Relaxed crystal structures

NdBi3O6 (R3), relaxed in r2SCANh:
{"group": "R3", "cell": {"a": 6.297, "c": 14.221}, "sites": [["Nd", "3a", 0, 0, 0], ["Bi", "3a", 0, 0, 0.2279], ["Bi", "3a", 0, 0, 0.5066], ["Bi", "3a", 0, 0, 0.7306], ["O", "9b", 0.0356, 0.2693, 0.6199], ["O", "9b", 0.0763, 0.6706, 0.795]]}

Tl3AuO6 (P-1), relaxed in r2SCANh:
{"group": "P-1", "cell": {"a": 3.505, "b": 5.535, "c": 7.103, "alpha": 90.31, "beta": 101.56, "gamma": 90.36}, "sites": [["Tl", "1a", 0, 0, 0], ["Tl", "2i", 0.3756, 0.4753, 0.7312], ["Au", "1b", 0, 0, 0.5], ["O", "2i", 0.1097, 0.8069, 0.2806], ["O", "2i", 0.189, 0.3144, 0.4174], ["O", "2i", 0.4748, 0.7454, 0.9559]]}

La3AgO6 (P2/m), relaxed in r2SCANh:
{"group": "P2/m", "cell": {"a": 3.972, "b": 5.741, "c": 6.966, "beta": 104.1}, "sites": [["Ag", "1a", 0, 0, 0], ["La", "1c", 0, 0, 0.5], ["La", "2n", 0.3856, 0.5, 0.2259], ["O", "2l", 0.5, 0.2539, 0.5], ["O", "4o", 0.1367, 0.248, 0.8337]]}

Ba3TeO6 (R-3), relaxed in r2SCANh:
{"group": "R-3", "cell": {"a": 6.306, "c": 14.781}, "sites": [["Ba", "3a", 0, 0, 0], ["Ba", "6c", 0, 0, 0.2565], ["Te", "3b", 0, 0, 0.5], ["O", "18f", 0.058, 0.4546, 0.2423]]}

Tb3AuO6 (P-1), relaxed in r2SCANh:
{"group": "P-1", "cell": {"a": 3.603, "b": 5.537, "c": 7.006, "alpha": 90.16, "beta": 102.84, "gamma": 91.21}, "sites": [["Tb", "1a", 0, 0, 0], ["Tb", "2i", 0.3893, 0.4693, 0.7352], ["Au", "1b", 0, 0, 0.5], ["O", "2i", 0.1282, 0.7973, 0.2904], ["O", "2i", 0.1615, 0.3096, 0.3905], ["O", "2i", 0.4796, 0.7437, 0.9739]]}

Ba3SeO6 (R-3), relaxed in r2SCANh:
{"group": "R-3", "cell": {"a": 6.11, "c": 14.568}, "sites": [["Ba", "3a", 0, 0, 0], ["Ba", "6c", 0, 0, 0.2531], ["Se", "3b", 0, 0, 0.5], ["O", "18f", 0.0598, 0.484, 0.2382]]}

SbB3O6 (C2), relaxed in r2SCANh:
{"group": "C2", "cell": {"a": 7.1, "b": 5.017, "c": 6.404, "beta": 105.68}, "sites": [["Sb", "2a", 0, 0, 0], ["B", "2b", 0, 0.7358, 0.5], ["B", "4c", 0.2455, 0.5794, 0.3021], ["O", "4c", 0.0932, 0.9147, 0.6878], ["O", "4c", 0.1483, 0.5692, 0.4539], ["O", "4c", 0.198, 0.7274, 0.1169]]}

ScB3O6 (C2), relaxed in r2SCANh:
{"group": "C2", "cell": {"a": 6.063, "b": 5.849, "c": 6.464, "beta": 94.91}, "sites": [["Sc", "2a", 0, 0, 0], ["B", "2b", 0, 0.8793, 0.5], ["B", "4c", 0.2178, 0.188, 0.7052], ["O", "4c", 0.053, 0.0216, 0.6873], ["O", "4c", 0.187, 0.7422, 0.4654], ["O", "4c", 0.246, 0.7655, 0.0942]]}
